Relaxed structures: Pm-3m NiAl(111) on R-3m RbLuO2(0001)

3 cells of NiAl(111) on 4 of RbLuO2(0001), with [11-2] along [1-210]; the film is strained by −3.8% and −3.8% in the plane and +2.0% along its normal. The learned potential PET-MAD placed the film on the substrate, for up to three pairs of terminations. DFT then relaxed up to 6 Å on each side of the interface, with the rest of the substrate held and the rest of the film rigid, and the same atoms of each slab alone.

The interface (21 Al, 12 Lu, 21 Ni, 24 O and 12 Rb atoms), relaxed in r2SCAN+rVV10:
90
Lattice="-6.7329 0 0 3.3664 -5.8308 0 0 0 46.08" pbc="T T F"
Rb -1.775 -2.971 6.716
Rb -3.459 -0.056 6.716
O -0.054 -3.917 8.595
O -1.737 -1.001 8.595
O -3.331 -3.865 8.676
O -5.014 -0.95 8.676
Lu 1.692 -4.853 9.675
Lu 0.008 -1.937 9.675
Lu -1.699 -4.866 9.78
Lu -3.382 -1.951 9.78
O 0.015 -5.821 10.904
O -1.668 -2.906 10.904
O 1.657 -2.93 10.868
O -0.026 -0.015 10.868
Rb -3.366 -3.887 12.953
Rb 0 -3.887 12.953
Rb -5.05 -0.972 12.953
Rb -1.683 -0.972 12.953
O -1.683 -4.859 15.064
O 1.683 -4.859 15.064
O -3.366 -1.944 15.064
O 0 -1.944 15.064
Lu -1.683 -2.915 16.176
Lu 1.683 -2.915 16.176
Lu -3.366 0 16.176
Lu 0 0 16.176
O -3.366 -3.887 17.287
O 0 -3.887 17.287
O -5.05 -0.972 17.287
O -1.683 -0.972 17.287
Rb -1.683 -4.859 19.398
Rb 1.683 -4.859 19.398
Rb -3.366 -1.944 19.398
Rb 0 -1.944 19.398
O -3.347 -5.814 21.513
O -5.026 -2.907 21.513
O -1.71 -2.93 21.477
O -3.387 -0.012 21.465
Lu 0.005 -3.888 22.57
Lu -1.682 -0.966 22.57
Lu -3.385 -3.897 22.703
Lu -5.064 -0.98 22.658
O 1.625 -4.893 23.65
O -0.032 -1.962 23.624
O -1.639 -4.832 23.718
O -3.321 -1.919 23.717
Rb -1.469 -2.788 25.647
Rb -3.439 -0.033 25.642
Ni -1.969 -4.256 28.725
Ni -5.328 -2.323 28.696
Ni -1.966 -0.368 28.727
Al -6.451 -0.378 29.238
Al 0.277 -4.255 29.268
Al -3.092 -2.313 29.268
Ni -4.207 -4.264 30.123
Ni -0.844 -2.311 30.118
Ni -4.213 -0.369 30.118
Al -1.964 -4.255 31.042
Al -5.331 -2.313 31.027
Al -1.966 -0.369 31.043
Ni 0.282 -4.253 31.834
Ni -3.088 -2.311 31.834
Ni -6.451 -0.369 31.824
Al -4.206 -4.253 32.697
Al -0.84 -2.307 32.697
Al -4.207 -0.365 32.697
Ni -1.962 -4.253 33.526
Ni -5.33 -2.31 33.521
Ni -1.963 -0.367 33.526
Al 0.284 -4.249 34.392
Al -3.083 -2.306 34.392
Al -6.449 -0.362 34.392
Ni -4.204 -4.249 35.234
Ni -0.838 -2.306 35.234
Ni -4.204 -0.362 35.234
Al -1.96 -4.249 36.067
Al -5.327 -2.306 36.067
Al -1.96 -0.362 36.067
Ni 0.283 -4.249 36.896
Ni -3.083 -2.306 36.896
Ni -6.449 -0.362 36.896
Al -4.206 -4.249 37.803
Al -0.84 -2.305 37.803
Al -4.206 -0.362 37.803
Ni -1.962 -4.248 38.538
Ni -5.328 -2.305 38.538
Ni -1.962 -0.361 38.538
Al 0.281 -4.249 39.407
Al -3.086 -2.305 39.407
Al -6.452 -0.361 39.407

The strained slab of Pm-3m NiAl(111) alone (21 Al and 21 Ni atoms), relaxed in r2SCAN+rVV10:
42
Lattice="-6.7329 0 0 3.3664 -5.8308 0 0 0 24" pbc="T T F"
Ni -1.97 -4.261 6.627
Ni -5.336 -2.318 6.627
Ni -1.97 -0.374 6.627
Al 0.275 -4.261 7.178
Al -3.092 -2.318 7.178
Al -6.458 -0.374 7.178
Ni -4.214 -4.261 8.044
Ni -0.848 -2.317 8.044
Ni -4.214 -0.374 8.044
Al -1.969 -4.26 8.949
Al -5.335 -2.316 8.949
Al -1.969 -0.372 8.949
Ni 0.277 -4.258 9.754
Ni -3.09 -2.314 9.754
Ni -6.456 -0.371 9.754
Al -4.211 -4.256 10.615
Al -0.844 -2.312 10.615
Al -4.211 -0.368 10.615
Ni -1.967 -4.257 11.443
Ni -5.334 -2.314 11.443
Ni -1.967 -0.37 11.443
Al 0.279 -4.254 12.31
Al -3.087 -2.31 12.31
Al -6.454 -0.366 12.31
Ni -4.209 -4.254 13.152
Ni -0.842 -2.31 13.152
Ni -4.209 -0.366 13.152
Al -1.965 -4.254 13.985
Al -5.331 -2.31 13.985
Al -1.965 -0.366 13.985
Ni 0.279 -4.254 14.814
Ni -3.088 -2.31 14.814
Ni -6.454 -0.367 14.814
Al -4.211 -4.253 15.721
Al -0.845 -2.31 15.721
Al -4.211 -0.366 15.721
Ni -1.966 -4.253 16.457
Ni -5.333 -2.309 16.457
Ni -1.966 -0.365 16.457
Al 0.276 -4.253 17.326
Al -3.091 -2.31 17.326
Al -6.457 -0.366 17.326

The interface (21 Al, 12 Lu, 21 Ni, 24 O and 12 Rb atoms), relaxed in r2SCAN+rVV10:
90
Lattice="-6.7329 0 0 3.3664 -5.8308 0 0 0 46.08" pbc="T T F"
Rb -1.775 -2.971 6.569
Rb -3.459 -0.056 6.569
O -0.054 -3.917 8.448
O -1.737 -1.001 8.448
O -3.331 -3.865 8.529
O -5.014 -0.95 8.529
Lu 1.692 -4.853 9.528
Lu 0.008 -1.937 9.528
Lu -1.699 -4.866 9.633
Lu -3.382 -1.951 9.633
O 1.657 -2.93 10.72
O -0.026 -0.015 10.72
O 0.015 -5.821 10.757
O -1.668 -2.906 10.757
Rb -3.366 -3.887 12.806
Rb 0 -3.887 12.806
Rb -5.05 -0.972 12.806
Rb -1.683 -0.972 12.806
O -1.683 -4.859 14.917
O 1.683 -4.859 14.917
O -3.366 -1.944 14.917
O 0 -1.944 14.917
Lu -1.683 -2.915 16.029
Lu 1.683 -2.915 16.029
Lu -3.366 0 16.029
Lu 0 0 16.029
O -3.366 -3.887 17.14
O 0 -3.887 17.14
O -5.05 -0.972 17.14
O -1.683 -0.972 17.14
Rb -1.683 -4.859 19.251
Rb 1.683 -4.859 19.251
Rb -3.366 -1.944 19.251
Rb 0 -1.944 19.251
O -1.703 -2.931 21.319
O -3.386 -0.015 21.32
O -3.339 -5.819 21.364
O -5.022 -2.904 21.364
Lu 0.01 -3.886 22.414
Lu -1.673 -0.971 22.415
Lu -3.378 -3.898 22.529
Lu -5.061 -0.983 22.534
O 1.643 -4.887 23.486
O -0.041 -1.973 23.487
O -1.629 -4.834 23.572
O -3.313 -1.919 23.571
Rb 0.111 -5.782 25.482
Rb -1.595 -2.882 25.479
Al -4.913 -2.901 28.821
Al -1.565 -4.853 28.855
Al -1.53 -0.945 28.854
Ni 0.693 -4.841 29.723
Ni -2.672 -2.896 29.723
Ni -6.032 -0.965 29.746
Al -3.793 -4.842 30.476
Al -0.427 -2.904 30.472
Al -3.787 -0.957 30.472
Ni -1.547 -4.847 31.339
Ni -4.914 -2.901 31.329
Ni -1.546 -0.959 31.339
Al 0.701 -4.841 32.21
Al -2.668 -2.898 32.21
Al -6.032 -0.956 32.216
Ni -3.788 -4.84 33.037
Ni -0.422 -2.899 33.039
Ni -3.785 -0.954 33.038
Al -1.542 -4.839 33.887
Al -4.908 -2.896 33.885
Al -1.541 -0.952 33.887
Ni 0.705 -4.836 34.747
Ni -2.662 -2.892 34.747
Ni -6.028 -0.949 34.747
Al -3.785 -4.836 35.596
Al -0.419 -2.892 35.596
Al -3.785 -0.949 35.596
Ni -1.541 -4.837 36.416
Ni -4.907 -2.893 36.416
Ni -1.541 -0.949 36.416
Al 0.703 -4.836 37.239
Al -2.663 -2.893 37.239
Al -6.03 -0.949 37.239
Ni -3.785 -4.837 38.117
Ni -0.419 -2.893 38.117
Ni -3.786 -0.949 38.117
Al -1.542 -4.836 38.988
Al -4.909 -2.893 38.988
Al -1.542 -0.949 38.988
Ni 0.703 -4.837 39.556
Ni -2.664 -2.893 39.556
Ni -6.03 -0.95 39.556

The strained slab of Pm-3m NiAl(111) alone (21 Al and 21 Ni atoms), relaxed in r2SCAN+rVV10:
42
Lattice="-6.7329 0 0 3.3664 -5.8308 0 0 0 24" pbc="T T F"
Al -1.548 -4.861 6.603
Al -4.914 -2.918 6.603
Al -1.548 -0.974 6.603
Ni 0.696 -4.862 7.513
Ni -2.671 -2.919 7.513
Ni -6.037 -0.975 7.513
Al -3.792 -4.862 8.232
Al -0.426 -2.918 8.232
Al -3.792 -0.975 8.232
Ni -1.549 -4.863 9.111
Ni -4.915 -2.919 9.111
Ni -1.549 -0.976 9.111
Al 0.698 -4.859 9.985
Al -2.669 -2.916 9.985
Al -6.035 -0.972 9.985
Ni -3.79 -4.858 10.804
Ni -0.424 -2.914 10.804
Ni -3.79 -0.971 10.804
Al -1.545 -4.856 11.659
Al -4.911 -2.913 11.659
Al -1.545 -0.969 11.659
Ni 0.701 -4.854 12.518
Ni -2.665 -2.91 12.518
Ni -6.031 -0.966 12.518
Al -3.788 -4.854 13.367
Al -0.422 -2.91 13.367
Al -3.788 -0.966 13.367
Ni -1.544 -4.854 14.187
Ni -4.91 -2.91 14.187
Ni -1.544 -0.967 14.187
Al 0.7 -4.854 15.011
Al -2.667 -2.91 15.011
Al -6.033 -0.967 15.011
Ni -3.789 -4.854 15.888
Ni -0.422 -2.91 15.888
Ni -3.788 -0.967 15.888
Al -1.545 -4.854 16.759
Al -4.912 -2.91 16.759
Al -1.545 -0.967 16.759
Ni 0.7 -4.854 17.327
Ni -2.667 -2.911 17.327
Ni -6.033 -0.967 17.327
